Relaxed structures: amorphous In55Hf23Sn22 oxide

A learned potential made each cell by melting and quenching, and DFT then relaxed it at 0 K.

A cell of the glass, with its volume free (Hf8In20O62Sn8), relaxed in r2SCAN+rVV10:
98
Lattice="10.8468 0 0 0 10.8468 0 0 0 10.8468" pbc="T T T"
O 2.089 8.99 0.076
O 2.409 3.144 0.164
O 1.305 5.731 0.245
O 4.083 0.74 0.315
O 10.107 7.458 0.502
In 8.499 10.804 0.555
In 10.09 5.126 0.804
In 6.269 8.523 0.783
O 5.586 2.805 1.158
In 5.229 4.952 1.272
O 0.869 1.084 1.398
O 8.8 1.731 1.577
O 8.083 4.998 1.598
O 6.705 10.337 1.828
O 3.261 5.193 1.851
O 5.783 6.904 1.879
In 1.999 10.206 1.907
O 0.047 3.509 2.046
O 9.751 10.081 2.115
Hf 4.998 0.922 2.17
In 2.171 3.42 2.26
O 8.117 7.924 2.435
Sn 10.178 8.058 2.423
O 4.039 9.861 2.352
In 7.484 3.092 2.477
O 3.276 1.764 2.736
O 0.003 6.122 2.767
O 1.428 8.285 2.755
Hf 10.299 1.437 3.002
Sn 2.138 6.394 2.984
Sn 7.296 6.202 3.179
O 5.965 4.583 3.309
O 6.357 1.669 3.512
In 7.942 9.805 3.574
O 1.149 0.015 3.741
O 9.058 2.982 3.895
O 1.743 4.709 3.953
Hf 10.506 4.358 4.122
In 4.489 8.937 4.138
O 3.701 6.869 4.181
O 8.852 5.711 4.336
O 0.624 2.458 4.373
O 9.882 8.556 4.373
O 9.046 0.456 4.479
In 2.499 1.465 4.647
O 6.465 9.032 4.737
O 4.453 0.404 4.883
O 6.295 6.53 4.923
O 3.881 3.239 5.064
Sn 4.668 5.237 5.162
In 0.809 9.439 5.184
In 5.731 2.203 5.425
O 2.971 9.06 5.577
In 9.851 6.9 5.756
O 10.584 4.929 6.099
O 0.906 7.613 6.22
Sn 8.882 0.959 6.392
O 5.869 4.186 6.436
O 2.938 5.348 6.418
Hf 6.567 7.766 6.51
O 10.785 10.837 6.545
O 2.489 1.338 6.715
O 6.94 1.219 6.8
In 3.911 10.591 6.815
O 8.565 8.004 6.88
In 2.821 3.354 7.015
O 4.781 6.879 6.967
Hf 2.785 7.348 6.984
O 5.763 9.444 7.212
O 9.498 2.47 7.609
In 10.449 4.368 8.047
O 2.88 9.196 8.143
O 8.649 10.583 8.059
In 5.715 5.112 8.393
O 6.957 6.771 8.392
Hf 10.782 10.607 8.511
O 4.752 0.595 8.604
O 1.449 3.694 8.62
O 4.065 3.625 8.701
Hf 6.626 10.375 8.732
O 2.228 6.611 8.814
In 8.76 7.63 9.001
O 10.699 8.736 8.983
O 10.131 6.092 9.159
O 1.61 0.588 9.408
In 8.405 2.452 9.448
O 6.766 3.654 9.469
Hf 3.415 10.161 9.842
Sn 2.722 4.828 9.874
O 9.932 0.878 10.013
In 5.153 2.261 9.964
O 5.228 9.276 10.018
O 7.03 1.003 10.099
Sn 0.903 7.452 10.11
O 10.108 3.524 10.174
O 4.567 5.596 10.247
O 7.802 9.131 10.172
Sn 0.762 2.095 10.507

A cell of the glass, with its volume free (Hf9In20O64Sn8), relaxed in r2SCAN+rVV10:
101
Lattice="11.0082 0 0 0 11.0082 0 0 0 11.0082" pbc="T T T"
O 7.54 8 0.008
O 7.094 5.025 0.114
O 4.892 9.925 0.162
In 0.548 10.864 0.21
O 7.485 2.537 0.466
O 10.561 8.515 0.542
In 2.433 3.416 0.636
O 4.27 4.551 0.63
Hf 8.37 0.766 0.894
O 4.984 7.209 0.901
O 2.462 10.445 0.923
In 9.036 4.425 1.109
O 2.532 7.706 1.218
Sn 0.755 6.843 1.461
Sn 8.812 7.946 1.528
In 6.084 8.897 1.507
In 5.998 3.647 1.612
O 9.853 6.209 1.722
O 5.185 1.595 1.834
O 1.924 5.162 1.844
O 7.986 9.962 1.835
O 10.37 0.222 2.029
Sn 3.79 6.057 2.023
Sn 3.533 0.438 2.258
O 2.379 2.092 2.282
O 10.203 3.253 2.501
O 7.136 7.44 2.654
O 8.008 1.359 2.822
O 7.728 4.369 2.83
O 4.996 10.11 2.933
In 0.491 1.729 2.99
O 4.888 4.611 3.155
O 9.551 8.572 3.253
O 0.92 7.343 3.469
Hf 9.051 10.474 3.627
In 6.076 1.008 3.696
O 3.898 7.126 3.723
Sn 8.766 3.016 3.935
O 2.631 10.721 3.986
O 4.228 1.934 4.39
O 9.785 1.206 4.505
In 6.914 6.572 4.454
O 7.229 10.449 4.454
In 4.095 9.093 4.574
O 6.93 2.697 4.809
O 2.578 4.436 4.84
In 2.223 6.529 4.868
In 10.363 7.606 4.866
Hf 4.524 3.89 5.034
O 1.056 1.862 5.077
O 10.13 9.742 5.408
O 9.936 3.671 5.497
O 5.721 5.406 5.646
O 8.679 6.626 5.58
O 5.871 8.156 5.625
Sn 2.94 0.945 5.655
O 0.434 5.88 5.77
Hf 0.983 3.797 5.977
O 4.538 10.694 6.053
Hf 10.614 0.506 6.209
O 3.139 7.966 6.179
In 6.585 10.01 6.301
O 5.101 2.831 6.747
O 1.527 10.81 6.659
O 8.321 0.504 6.753
In 7.159 2.409 6.82
O 2.483 2.539 6.962
In 9.508 5.333 7.046
In 4.81 6.775 7.007
O 3.427 5.157 7.358
In 2.294 9.211 7.71
O 8.092 4.006 7.753
O 0.347 4.311 7.853
O 0.997 7.565 7.931
O 10.328 1.333 8.029
Sn 3.908 3.241 8.343
O 6.765 9.925 8.313
O 6.15 6.881 8.527
O 9.339 6.731 8.626
Hf 8.591 0.214 8.818
O 7.018 1.704 8.817
In 1.933 5.802 8.794
O 9.426 9.397 8.818
O 3.906 9.737 8.881
In 7.723 8.047 8.971
O 5.5 4.153 9.202
O 4.222 1.572 9.413
In 0.103 2.811 9.351
Hf 5.397 0.025 9.536
O 3.487 7.098 9.531
Hf 10.773 7.928 9.472
Hf 7.432 3.608 9.64
O 2.364 3.871 9.582
O 1.323 9.421 9.768
O 9.468 3.809 10.174
In 5.312 6.003 10.238
O 0.639 6.34 10.446
O 9.752 0.695 10.451
O 7.262 10.935 10.5
Sn 3.204 8.83 10.681
O 1.024 1.966 10.974

A cell of the glass, with its volume free (Hf8In20O62Sn8), relaxed in r2SCAN+rVV10:
98
Lattice="10.8481 0 0 0 10.8481 0 0 0 10.8481" pbc="T T T"
O 6.184 1.964 0.269
Hf 9.153 5.94 0.326
In 9.966 9.444 0.258
O 0.09 0.744 0.417
Hf 10.012 2.765 0.406
In 1.485 6.701 0.391
In 6.689 8.724 0.441
O 2.62 8.382 0.455
O 3.424 2.07 0.915
O 8.527 4.171 1.037
O 5.196 7.249 1.129
O 0.887 3.369 1.187
O 8.498 7.696 1.198
O 5.672 4.647 1.538
O 2.796 5.313 1.598
O 8.703 1.819 1.761
Sn 6.914 3.051 1.844
O 0.025 6.07 1.821
Sn 3.967 9.002 1.844
O 0.224 9.11 1.961
In 0.956 0.201 2.23
O 5.844 9.482 2.373
O 2.965 10.622 2.527
Sn 1.246 4.521 2.784
Hf 4.633 5.878 2.813
In 3.734 1.697 2.923
In 9.921 7.69 2.908
O 5.769 1.687 3.073
O 3.429 7.587 3.197
O 2.197 2.869 3.568
O 7.51 3.591 3.654
O 10.418 4.075 3.699
In 9.191 2.154 3.816
O 10.792 0.734 3.934
O 6.105 6.677 3.974
O 8.49 8.669 3.98
O 4.578 4.463 4.221
In 6.44 8.766 4.22
O 1.839 5.382 4.568
O 10.742 7.001 4.754
In 2.174 7.471 4.927
Sn 6.051 1.348 5.04
In 6.599 4.865 5.045
O 5.251 10.301 5.19
O 7.971 0.992 5.309
O 3.922 1.597 5.331
O 2.097 9.545 5.26
In 2.924 3.613 5.423
O 9.351 3.087 5.603
Hf 10.505 4.787 5.59
O 8.492 5.619 5.848
In 8.933 7.685 5.755
In 0.311 10.742 5.791
O 6.287 3.006 6.203
O 3.843 7.227 6.277
O 7.011 8.486 6.331
Sn 3.513 10.634 6.316
O 1.083 3.601 6.551
O 10.017 9.208 6.663
O 1.856 0.433 7.228
Hf 8.631 2.169 7.194
O 3.71 4.314 7.2
O 10.32 1.123 7.289
O 6.199 5.752 7.287
O 0.72 6.033 7.288
Hf 5.517 7.77 7.461
O 9.606 4.168 7.636
O 4.374 9.54 7.777
In 2.916 6.163 7.862
O 7.537 0.547 7.979
Sn 5.289 3.375 8.002
O 8.925 7.234 7.991
Hf 8.032 5.393 8.057
In 0.051 7.913 8.242
In 8.247 9.467 8.157
O 4.705 1.516 8.319
O 2.044 8.065 8.444
O 7.281 3.417 8.512
Sn 0.592 4.265 8.452
Hf 0.692 0.755 8.964
O 6.641 8.423 9.071
O 10.379 9.867 9.12
O 4.397 7.093 9.169
O 1.308 2.662 9.427
O 9.465 1.978 9.481
Sn 3.371 9.046 9.507
O 1.984 5.334 9.649
O 4.567 4.096 9.768
O 2.448 10.826 9.767
In 7.594 1.176 9.948
O 7.515 5.901 9.976
O 10.234 4.628 10.084
In 4.335 1.038 10.275
O 10.562 7.387 10.322
In 5.488 5.763 10.519
O 8.071 10.13 10.646
In 2.701 3.708 10.829
O 4.775 9.854 10.82

A cell of the glass, with its volume free (Hf8In20O62Sn8), relaxed in r2SCAN+rVV10:
98
Lattice="10.8832 0 0 0 10.8832 0 0 0 10.8832" pbc="T T T"
O 2.64 8.406 0.001
O 9.282 0.598 0.348
Hf 2.136 3.747 0.302
O 5.462 9.621 0.263
O 8.814 3.214 0.361
In 9.518 8.39 0.389
In 1.344 10.118 0.567
O 9.777 6.354 0.708
Hf 5.332 4.558 0.965
In 6.271 7.766 1.01
In 4.668 0.617 1.081
O 7.045 5.72 1.322
Hf 3.045 6.958 1.278
In 10.258 2.27 1.633
O 1.107 1.142 1.656
O 0.713 3.947 1.666
In 7.879 0.122 1.823
O 10.721 9.318 1.843
O 3.504 4.884 1.92
O 7.879 8.845 2.024
O 4.586 7.764 2.336
O 3.585 1.888 2.372
In 10.74 5.791 2.426
O 1.437 7.097 2.411
O 6.06 0.523 2.623
O 5.954 3.628 2.624
O 2.546 9.716 2.591
O 8.955 1.433 3.042
Sn 2.262 0.772 3.39
In 7.652 4.556 3.4
O 9.742 4.287 3.522
In 4.026 3.557 3.595
O 6.81 6.449 3.743
Hf 0.705 8.71 3.705
O 9.849 7.402 3.752
Hf 7.826 8.166 4.047
Hf 4.177 8.843 4.023
O 0.724 10.723 4.253
O 6.144 9.298 4.432
O 1.956 2.692 4.472
O 3.795 10.777 4.573
In 5.793 0.647 4.707
O 2.411 8.073 4.657
In 9.766 0.597 4.755
O 1.039 5.764 4.948
O 8.726 9.712 4.995
Sn 0.281 3.903 5.111
O 4.722 2.372 5.238
O 7.071 4.139 5.365
O 3.727 4.769 5.391
O 4.559 7.344 5.458
O 10.11 2.345 5.727
In 6.106 5.98 5.718
O 0.269 8.616 5.821
O 7.511 1.003 5.925
Sn 2.746 6.513 5.884
In 10.081 6.845 5.967
O 7.97 7.204 5.956
Sn 3.213 2.98 6.404
O 9.787 4.796 6.41
In 8.261 3.098 6.671
O 1.337 3.681 6.915
Sn 8.158 10.2 6.921
O 10.153 0.094 6.967
O 2.519 1.268 7.226
O 6.523 9.16 7.678
In 0.473 1.779 7.78
O 6.171 6.044 7.776
O 0.456 6.748 7.807
O 9.216 8.662 7.77
Hf 0.225 9.338 7.775
O 3.067 6.313 7.856
O 2.361 9.071 7.953
O 4.217 3.544 8.065
In 7.741 7.284 8.189
O 7.112 2.524 8.34
O 9.633 2.743 8.431
In 10.788 4.762 8.384
O 4.915 0.465 8.635
Sn 2.946 10.823 8.695
O 8.907 5.633 8.845
O 8.086 0.054 8.854
In 4.628 5.514 8.92
O 0.913 0.144 9.02
Hf 5.39 2.46 9.272
In 1.834 7.352 9.278
Sn 6.387 10.066 9.473
O 1.054 3.383 9.607
Sn 8.44 1.808 9.813
O 0.157 8.723 9.863
O 6.241 4.221 10.063
O 7.581 8.224 10.19
O 2.238 5.664 10.622
O 3.043 0.351 10.66
O 6.465 1.22 10.688
In 8.318 5.134 10.689
O 4.121 3.098 10.856
O 4.794 6.389 10.878

A cell of the glass, with its volume free (Hf9In20O64Sn8), relaxed in r2SCAN+rVV10:
101
Lattice="10.9472 0 0 0 10.9472 0 0 0 10.9472" pbc="T T T"
O 8.72 8.773 0.237
O 6.969 0.486 0.253
In 4.345 6.702 0.492
In 5.084 1.781 0.748
O 6.357 7.389 0.697
O 9.207 2.743 0.866
O 3.215 8.464 1.004
In 7.229 4.146 1.088
In 6.165 9.485 1.162
In 1.828 1.897 1.548
O 0.16 8.145 1.46
O 2.022 10.771 1.502
O 4.535 10.752 1.491
O 10.048 10.788 1.487
Hf 8.362 0.955 1.595
O 2.917 5.712 1.575
O 0.001 5.058 1.785
O 5.499 5.185 1.85
O 3.633 2.802 2.033
O 6.648 2.25 2.117
Hf 1.176 6.54 2.302
Sn 9.357 8.925 2.266
O 7.663 10.059 2.521
Sn 9.906 3.597 2.642
Hf 3.118 9.678 2.788
In 6.374 6.808 2.892
O 8.43 7.224 2.899
O 5.183 8.559 2.937
Sn 3.941 4.526 3.031
O 0.533 2.364 3.083
O 8.053 4.547 3.06
O 8.877 1.841 3.411
O 2.246 8.022 3.741
O 2.194 5.197 3.922
O 0.056 6.911 3.968
In 10.559 0.716 4.126
O 10.014 9.58 4.07
In 6.875 2.514 4.163
O 4.831 6.108 4.261
O 1.454 10.623 4.275
O 4.11 10.588 4.282
O 10.156 4.325 4.514
Hf 9.168 6.196 4.504
O 4.984 3.532 4.58
In 5.952 9.483 4.642
O 6.761 0.419 4.752
Hf 0.591 8.645 5.094
In 1.135 4.035 5.344
O 7.087 7.707 5.256
O 2.401 2.383 5.448
In 3.072 6.833 5.389
Sn 2.856 0.345 5.682
O 7.996 5.244 5.876
O 10.103 1.675 5.971
In 6.047 5.821 6.027
O 9.834 7.513 5.978
O 2.54 9.272 6.14
O 7.251 2.549 6.252
Hf 4.057 3.236 6.441
O 4.523 1.298 6.537
O 2.849 4.965 6.485
In 9.132 3.554 6.557
Sn 6.466 0.657 6.694
O 1.345 7.296 6.7
O 4.617 7.13 6.797
O 5.599 9.703 6.848
O 10.889 9.884 6.778
O 10.836 4.74 6.892
In 8.25 8.345 6.983
O 8.204 10.492 7.171
O 2.043 0.477 7.534
O 5.459 4.354 7.452
Sn 10.006 0.554 7.633
Sn 10.861 6.496 7.911
Sn 1.572 9.403 7.948
Hf 4.994 8.376 8.312
O 3.082 3.159 8.357
O 8.963 6.77 8.367
O 6.479 1.161 8.604
O 0.005 2.071 8.558
O 8.702 3.441 8.605
In 2.834 5.221 8.63
In 6.683 3.245 8.74
O 7.019 8.332 8.754
O 3.224 9.031 8.947
O 0.354 8.221 9.051
Hf 1.911 1.752 9.179
O 0.839 5.354 9.344
O 4.273 6.512 9.398
In 7.406 10.406 9.443
O 9.475 10.79 9.444
O 1.412 10.601 9.83
In 10.234 3.75 10.064
O 5.287 9.604 10.105
In 8.065 7.041 10.252
O 3.473 1.213 10.434
O 5.883 3.414 10.604
In 10.73 9.56 10.686
Hf 3.302 10.131 10.737
O 1.082 2.759 10.784
O 8.582 5.162 10.831

A cell of the glass, with its volume free (Hf8In20O62Sn8), relaxed in r2SCAN+rVV10:
98
Lattice="10.7703 0 0 0 10.7703 0 0 0 10.7703" pbc="T T T"
O 3.389 2.684 0.111
O 7.482 5.727 0.124
Hf 1.443 7.146 0.277
O 9.536 3.496 0.897
Sn 4.716 9.175 0.938
In 10.234 10.575 0.901
O 10.083 6.666 0.987
In 5.193 3.091 1.123
O 6.247 7.752 1.094
O 3.208 10.642 1.098
O 6.097 10.652 1.072
O 0.968 1.293 1.171
O 3.213 7.816 1.181
O 8.499 1.111 1.256
O 0.669 8.836 1.31
O 4.857 5.145 1.37
In 0.357 4.612 1.555
Sn 6.655 5.967 2.072
O 1.517 6.25 2.31
Sn 2.576 1.6 2.396
O 7.016 3.855 2.54
Sn 8.785 2.632 2.597
Hf 10.049 7.815 2.641
O 9.127 9.586 2.552
O 4.545 1.97 2.729
O 1.73 3.436 2.811
In 2.474 9.211 2.761
In 7.181 10.31 2.762
In 3.493 5.616 3.032
O 4.624 9.235 3.011
O 8.233 6.732 3.071
O 9.733 4.308 3.429
O 5.468 6.47 3.601
O 2.042 0.288 3.796
O 7.446 1.489 3.781
O 10.309 1.777 3.784
O 0.74 8.807 3.96
O 3.164 7.524 4.219
In 5.954 2.949 4.293
O 10.379 6.692 4.304
O 4.297 4.083 4.378
Sn 0.551 3.465 4.551
O 6.479 9.69 4.584
Hf 5.178 8.12 4.725
Hf 8.718 5.767 4.841
In 0.066 10.707 4.789
O 1.78 5.168 4.895
Sn 1.393 7.136 4.954
O 9.073 9.648 5.437
O 7.412 4.379 5.548
O 7.013 7.219 5.645
In 7.547 0.336 5.714
O 1.924 2.584 5.709
O 10.058 4.278 5.968
In 3.242 4.22 6.147
O 9.344 1.521 6.358
O 6.704 2.146 6.368
O 4.485 5.937 6.427
O 4.351 8.535 6.619
O 9.219 6.589 6.677
O 0.831 10.645 6.776
O 4.553 0.875 6.948
O 1.359 7.463 6.879
Sn 8.224 8.381 6.875
Hf 8.556 3.252 6.984
In 2.463 1.183 7.133
In 6.402 5.719 7.083
O 6.888 9.86 7.353
O 1.998 5.031 7.807
In 0.012 5.698 7.814
In 3.291 6.904 7.836
O 4.067 3.272 7.93
Hf 4.861 9.892 8.017
In 9.898 0.483 8.085
Hf 5.722 2.234 8.149
O 9.559 9.157 8.117
O 6.906 4.011 8.19
In 0.956 9.007 8.333
O 9.541 4.171 8.544
O 7.242 7.157 8.532
O 2.887 10.385 8.593
O 8.272 1.656 8.819
O 1.677 2.308 8.794
O 5.649 0.575 9.293
O 4.221 5.588 9.289
Sn 2.751 3.98 9.416
O 10.7 7.142 9.364
O 2.354 7.86 9.399
O 4.999 8.722 9.704
O 0.318 10.624 9.697
In 8.216 3.898 10.108
In 5.689 6.72 10.093
In 8.793 7.567 10.099
In 2.185 0.825 10.227
Hf 7.363 0.53 10.378
O 6.556 2.628 10.443
O 8.477 9.62 10.535
O 1.565 5.084 10.634
